Relaxed surfaces of Ni5Zn8 (I-43m)

Miller indices refer to the conventional cell with roughly a = 8.6 Å. A slab's termination, or an adsorbate's site, needn't be the most stable one. Unless it was free, the lattice is the bulk crystal's, which may come from another functional.

A (110) slab (20 Ni and 32 Zn atoms), relaxed in r2SCAN:
52
Lattice="7.4466 0 0 -2.4822 7.0207 0 0 0 24.5413" pbc="T T F"
Zn 3.003 1.235 7.064
Zn 0.164 3.243 7.064
Zn 2.643 3.738 7.124
Zn 5.165 3.637 7.205
Zn 1.707 6.082 7.205
Ni 5.55 1.194 7.26
Ni -0.724 5.631 7.26
Ni 4.111 5.814 7.318
Zn 0.523 0.74 7.704
Zn 4.154 2.135 9.168
Ni 1.718 2.429 9.159
Ni 6.589 2.401 9.185
Zn 0.629 4.628 9.168
Ni 0.067 7.012 9.185
Ni 3.225 4.561 9.345
Zn 5.533 5.37 9.277
Zn 3.219 7.007 9.277
Zn 0.53 0.75 10.484
Zn 5.14 3.569 11.055
Zn 1.651 6.036 11.055
Zn 2.967 1.27 11.254
Zn 0.208 3.221 11.254
Ni 4.115 5.82 11.323
Ni 5.709 1.222 11.381
Ni -0.751 5.79 11.381
Zn 2.656 3.756 11.551
Zn 0.174 0.246 12.99
Ni 1.633 2.309 13.218
Ni 4.214 2.279 13.16
Ni 0.744 4.732 13.16
Zn 5.45 4.781 13.287
Zn 2.691 6.732 13.287
Zn 2.658 0.058 13.487
Zn -0.831 2.525 13.487
Zn 3.012 4.26 14.058
Ni 0.743 1.051 15.197
Zn 3.051 1.86 15.264
Zn 0.737 3.496 15.264
Zn 5.593 1.118 15.373
Ni 5.032 3.502 15.356
Zn -0.81 5.646 15.373
Ni 1.624 5.911 15.356
Ni 4.2 5.94 15.382
Zn 3.005 4.25 16.837
Ni 1.629 2.303 17.223
Zn 2.683 0.126 17.336
Ni 4.24 2.12 17.282
Zn -0.775 2.571 17.336
Ni 0.586 4.705 17.282
Zn 0.161 0.227 17.418
Zn 5.485 4.746 17.478
Zn 2.646 6.753 17.478

A (100) slab (30 Ni and 48 Zn atoms), relaxed in r2SCAN:
78
Lattice="8.5986 0 0 0 8.5986 0 0 0 26.8779" pbc="T T F"
Zn 5.933 2.613 7.41
Ni 8.284 3.142 7.443
Ni 0.315 5.457 7.443
Zn 2.665 5.986 7.41
Zn 7.644 0.861 7.845
Zn 0.954 7.737 7.845
Zn 1.875 3.789 8.292
Zn 6.724 4.809 8.292
Ni 4.299 4.299 8.35
Ni 1.359 1.457 8.517
Zn 3.749 1.877 8.481
Zn 4.85 6.722 8.481
Ni 7.24 7.142 8.517
Zn 5.702 0.272 9.495
Zn 2.896 8.326 9.495
Ni 5.725 2.848 9.847
Zn 8.385 2.893 9.779
Zn 0.214 5.706 9.779
Ni 2.874 5.751 9.847
Ni 0 0 9.972
Zn 3.324 3.396 10.467
Zn 5.275 5.202 10.467
Zn 1.626 1.521 11.009
Zn 6.973 7.078 11.009
Ni 4.314 1.276 11.263
Ni 4.285 7.322 11.263
Zn 6.994 1.518 11.435
Ni 1.294 4.341 11.399
Ni 7.304 4.257 11.399
Zn 1.605 7.08 11.435
Zn 5.26 3.303 12.331
Zn 3.339 5.296 12.331
Ni 0 0 12.5
Zn 2.751 0.23 12.843
Zn 0.216 2.7 12.826
Ni 2.806 2.784 12.818
Ni 5.792 5.814 12.818
Zn 8.383 5.898 12.826
Zn 5.848 8.369 12.843
Zn 4.529 1.549 14.035
Zn 4.069 7.05 14.035
Ni 7.084 1.493 14.06
Zn 6.999 4.084 14.052
Zn 1.599 4.515 14.052
Ni 1.515 7.106 14.06
Ni 4.299 4.299 14.378
Zn 0.996 0.96 14.547
Zn 7.602 7.638 14.547
Zn 2.781 2.695 15.443
Zn 5.817 5.904 15.443
Ni 0.042 3.005 15.479
Ni 8.557 5.594 15.479
Ni 3.023 0.015 15.615
Ni 5.575 8.584 15.615
Zn 5.82 2.673 15.869
Zn 2.778 5.925 15.869
Zn 7.696 0.975 16.411
Zn 0.903 7.623 16.411
Ni 4.299 4.299 16.906
Ni 1.451 1.426 17.031
Ni 7.147 7.173 17.031
Zn 1.406 4.085 17.099
Zn 7.192 4.513 17.099
Zn 4.027 1.403 17.383
Zn 4.572 7.196 17.383
Zn 6.176 0.551 18.397
Ni 5.756 2.94 18.361
Ni 2.842 5.658 18.361
Zn 2.423 8.048 18.397
Ni 0 0 18.527
Zn 8.089 2.424 18.586
Zn 0.51 6.174 18.586
Zn 3.438 3.345 19.033
Zn 5.161 5.253 19.033
Ni 1.157 3.985 19.435
Ni 7.441 4.614 19.435
Zn 1.687 1.634 19.467
Zn 6.912 6.965 19.467

A (211) slab (30 Ni and 48 Zn atoms), relaxed in r2SCAN with the first 32 atoms held:
78
Lattice="7.4466 0 0 0 12.1603 0 0 0 24.3799" pbc="T T F"
Ni 2.563 6.08 10.289
Zn 5.799 6.08 10.289
Zn 2.631 1.737 10.369
Zn 2.631 10.423 10.369
Zn 0.149 2.241 10.5
Zn 0.149 9.92 10.5
Zn 0.549 4.735 11.066
Zn 0.549 7.426 11.066
Ni 0.736 0 11.33
Zn 5.468 0 11.372
Ni 5.701 3.942 11.524
Zn 2.986 3.978 11.503
Zn 2.986 8.183 11.503
Ni 5.701 8.219 11.524
Zn 3.031 0 12.246
Zn 4.162 6.08 12.295
Ni 1.628 2.093 12.591
Ni 4.228 2.138 12.565
Ni 4.228 10.022 12.565
Ni 1.628 10.067 12.591
Ni 6.592 6.08 12.706
Zn 6.645 1.737 12.797
Ni 1.746 6.08 12.759
Zn 6.645 10.423 12.797
Zn 0.149 3.978 13.509
Zn 0.149 8.183 13.509
Zn 0.834 0 13.8
Ni 5.046 0 13.8
Zn 5.114 4.343 13.88
Zn 5.114 7.817 13.88
Zn 2.631 3.84 14.011
Zn 2.631 8.321 14.011
Zn 5.074 3.803 7.12
Zn 5.074 8.358 7.12
Zn 5.6 1.36 7.614
Zn 5.6 10.8 7.614
Zn 3.004 6.08 7.86
Ni 5.458 6.08 7.945
Zn 0.683 2.151 8.02
Zn 0.683 10.009 8.02
Ni 3.358 2.208 8.169
Ni 3.358 9.952 8.169
Zn 1.95 0 8.456
Zn 0.475 6.08 8.523
Ni 6.654 4.006 9.038
Ni 6.654 8.155 9.038
Ni 6.951 0 9.101
Ni 1.767 3.991 9.099
Ni 1.767 8.17 9.099
Ni 4.237 0 9.17
Zn 4.172 4.359 9.348
Zn 4.172 7.801 9.348
Zn 5.125 2.113 10.056
Zn 5.125 10.048 10.056
Zn 2.993 1.356 14.529
Zn 2.993 10.804 14.529
Ni 3.444 6.08 14.683
Zn 0.566 6.08 14.841
Ni 0.647 2.143 14.923
Ni 0.647 10.017 14.923
Zn 5.41 2.113 15.311
Zn 5.41 10.047 15.311
Zn 6.696 0 15.802
Ni 6.692 4.082 15.926
Ni 6.692 8.079 15.926
Ni 4.229 0 16.107
Ni 4.019 4.023 16.064
Ni 4.019 8.137 16.064
Ni 1.643 0 16.272
Zn 5.393 6.08 16.279
Zn 1.587 4.024 16.499
Zn 1.587 8.137 16.499
Zn 3.044 1.926 16.99
Zn 2.854 6.08 17.03
Zn 3.044 10.235 16.99
Ni 0.304 6.08 17.089
Zn 0.232 1.933 17.181
Zn 0.232 10.227 17.181

A (321) slab (50 Ni and 80 Zn atoms), relaxed in r2SCAN with the first 45 atoms held:
130
Lattice="7.4466 0 0 -2.4822 18.5751 0 0 0 25.4281" pbc="T T F"
Zn 1.68 10.235 10.749
Ni -1.746 16.388 10.951
Zn 2.986 16.38 10.992
Ni 2.563 3.98 11.078
Zn 5.799 3.98 11.078
Ni -0.736 10.148 11.204
Ni 4.11 10.158 11.153
Zn 5.114 7.941 11.544
Zn 0.549 2.512 11.586
Ni -0.854 14.095 11.794
Ni 1.746 14.055 11.759
Ni 5.701 1.647 11.886
Zn 2.986 1.686 11.872
Zn 0.549 16.215 11.85
Zn 0.149 7.711 12.01
Zn 2.631 8.23 11.977
Zn 0.549 5.155 12.095
Zn 4.162 14.405 12.063
Zn 5.114 12.07 12.339
Zn 2.631 11.642 12.633
Ni -0.854 18.205 12.585
Ni 1.746 18.255 12.567
Zn 2.986 5.816 12.667
Ni 5.701 5.847 12.694
Zn 4.162 17.817 12.719
Zn 0.149 12.111 12.857
Zn 4.162 3.601 13.047
Ni 0.736 9.754 13.249
Zn 5.468 9.746 13.29
Zn -1.648 15.922 13.376
Ni 2.563 15.922 13.376
Ni 1.746 3.514 13.502
Ni 6.592 3.524 13.451
Zn 0.149 1.307 13.842
Zn 0.549 14.454 13.884
Ni 4.228 7.421 14.057
Ni 1.628 7.461 14.092
Zn 3.031 9.581 14.148
Ni -1.746 13.588 14.184
Zn 2.986 13.628 14.17
Zn 2.631 1.077 14.308
Zn 5.114 1.596 14.275
Zn -0.802 7.771 14.361
Zn 0.549 17.096 14.393
Zn 0.149 5.437 14.637
Zn 5.583 10.908 7.258
Zn -1.735 14.93 7.302
Zn 3.215 15.36 7.267
Ni -0.751 8.578 7.442
Ni 4.145 8.825 7.41
Zn 1.666 9.17 7.436
Zn 4.984 2.342 7.495
Ni 0.808 14.808 7.526
Zn 0.152 3.089 7.57
Zn 3.126 18.396 7.553
Zn 1.653 12.482 7.751
Zn -0.383 16.995 7.841
Zn 0.093 6.215 7.909
Zn 2.566 6.794 7.915
Zn 5.109 6.703 8.007
Ni 4.156 12.986 7.999
Zn 0.714 0.465 8.078
Ni -0.713 12.948 8.137
Ni 3.389 0.581 8.256
Zn 3.05 4.314 8.471
Ni 5.695 4.408 8.641
Ni 0.119 10.63 8.712
Zn 3.279 10.742 8.658
Ni 4.571 16.851 8.728
Ni 1.821 16.752 8.792
Ni 1.752 2.194 9.376
Zn 5.512 9.142 9.365
Zn 2.419 14.392 9.403
Ni 6.613 2.122 9.51
Zn 0.604 4.359 9.608
Zn 0.516 8.293 9.557
Ni 3.197 8.39 9.625
Zn 5.005 14.38 9.738
Zn -0.019 15.069 9.7
Zn 4.158 2.501 9.827
Zn 5.517 11.778 9.817
Zn 5.044 0.127 10.117
Zn 4.148 5.871 10.303
Ni 6.579 6.258 10.277
Ni 1.761 6.367 10.343
Zn 0.569 12.499 10.29
Zn 0.056 18.138 10.259
Ni 3.268 12.439 10.443
Zn 0.112 0.155 10.569
Ni 4.235 11.601 14.816
Zn 5.108 5.059 14.95
Ni 1.64 11.604 14.92
Zn -0.803 11.159 14.98
Ni -1.743 17.814 14.977
Zn 2.952 17.764 14.983
Zn 2.581 5.426 15.172
Zn 4.241 15.576 15.252
Ni 3.444 3.145 15.391
Zn 0.555 3.102 15.541
Zn 0.871 9.254 15.609
Ni 5.056 9.258 15.667
Ni 1.814 15.441 15.695
Ni -0.841 15.456 15.855
Zn 3.045 7.798 16.077
Zn -0.036 13.213 16.198
Ni 6.582 0.856 16.324
Ni 3.97 0.842 16.397
Ni 0.662 6.958 16.582
Zn 4.93 13.518 16.587
Zn 1.48 0.838 16.764
Zn 5.499 6.918 16.848
Zn 3.085 10.64 16.783
Zn 2.438 13.094 16.784
Ni 6.65 4.811 16.874
Zn 0.298 17.326 16.899
Zn 5.338 2.799 16.987
Ni 4.006 4.89 17.136
Ni 0.637 11.049 17.139
Zn 5.086 17.066 17.196
Zn 5.569 11.115 17.313
Ni 3.395 15.274 17.517
Zn 1.489 4.865 17.619
Zn 2.71 17.679 17.587
Zn 2.783 2.73 17.678
Zn -0.633 8.929 17.675
Ni 0.247 2.715 17.753
Ni 1.793 8.892 17.824
Zn 0.921 15.033 17.795
Ni 4.292 8.84 17.873
Zn 2.982 6.789 18.325

A (310) slab (40 Ni and 64 Zn atoms), relaxed in r2SCAN:
104
Lattice="8.5986 0 0 -4.2993 13.5956 0 0 0 24.544" pbc="T T F"
Zn 5.279 2.08 7.09
Zn 7.382 0.37 7.212
Zn -0.284 4.473 7.219
Zn 4.578 9.499 7.42
Zn 1.574 0.219 7.542
Ni 5.772 4.485 7.471
Ni -0.142 13.417 7.473
Zn 3.379 3.851 7.581
Ni -1.665 9.051 7.648
Zn 5.606 7.056 7.818
Zn -1.749 11.47 7.842
Ni 4.304 11.942 8.076
Zn 1.801 11.956 8.084
Zn 2.696 7.573 8.196
Ni 1.244 2.72 8.288
Ni 7.303 2.659 8.329
Ni 0.084 7.332 8.348
Zn 1.57 5.363 8.647
Zn 0.34 9.933 8.634
Zn 3.306 1.504 8.884
Ni 2.835 9.965 9.012
Ni 5.773 0.78 9.15
Ni 4.237 5.571 9.129
Zn -1.54 5.427 9.233
Zn -0.138 0.773 9.369
Zn 5.29 3.348 9.521
Zn 5.34 10.274 9.677
Zn -0.204 12.591 9.719
Zn -1.484 8.375 9.872
Ni 4.328 7.987 9.951
Ni -2.777 12.692 9.975
Ni 2.793 3.669 10.077
Zn 0.215 3.735 10.23
Zn 1.472 8.336 10.299
Zn 3.298 12.107 10.289
Ni -0.01 6.419 10.8
Zn 1.649 1.651 10.867
Zn 2.587 6.101 10.87
Ni 1.254 10.834 10.902
Zn 6.971 2.031 10.952
Ni -1.278 10.857 11.017
Ni 4.316 1.809 11.098
Zn 5.956 6.587 11.189
Zn 3.378 9.707 11.434
Zn 1.44 13.432 11.516
Zn 4.512 4.599 11.583
Ni 7.098 4.505 11.754
Ni -2.829 9.014 11.839
Ni 0.006 0.13 11.868
Zn -1.431 13.285 11.901
Zn -0.293 8.875 12.044
Zn -3.355 11.49 12.11
Zn 0.944 4.825 12.434
Zn 4.006 7.44 12.5
Zn 2.868 3.029 12.643
Ni 0.006 2.59 12.676
Ni 1.471 7.301 12.705
Ni 2.799 11.81 12.79
Zn 5.74 2.883 13.028
Zn 0.213 11.715 12.961
Zn -0.921 6.608 13.11
Ni 4.316 0.91 13.446
Zn 1.657 9.728 13.355
Ni 3.021 5.458 13.527
Zn 6.971 0.689 13.592
Ni 5.553 5.481 13.642
Zn 1.649 1.068 13.677
Ni 4.289 9.895 13.744
Zn -1.712 10.214 13.674
Zn 5.771 7.979 14.245
Zn -1.001 4.207 14.255
Zn 4.514 12.58 14.314
Ni -1.506 12.645 14.467
Ni 1.522 3.623 14.569
Ni 0.029 8.327 14.593
Zn 2.816 7.94 14.672
Zn 4.095 3.724 14.825
Zn 1.04 6.041 14.867
Zn 0.991 12.967 15.023
Zn -0.138 1.946 15.175
Zn 2.759 10.887 15.311
Ni 5.773 1.939 15.394
Ni -0.063 10.744 15.415
Ni -1.464 6.35 15.532
Zn 3.306 1.215 15.66
Zn 4.639 6.382 15.91
Zn -2.729 10.952 15.897
Ni 7.303 0.06 16.215
Ni 4.383 8.983 16.196
Ni 1.244 -0.001 16.256
Zn -1.603 8.742 16.348
Ni 0.004 4.373 16.468
Zn 6.1 4.358 16.461
Zn 2.55 4.845 16.702
Zn 1.306 9.259 16.726
Ni 2.634 7.264 16.896
Zn 1.574 2.5 17.002
Zn -0.921 12.464 16.963
Ni 4.158 2.898 17.071
Zn 0.279 6.815 17.124
Ni 1.472 11.829 17.073
Zn 7.382 2.349 17.332
Zn 4.016 11.842 17.325
Zn 5.279 0.639 17.454
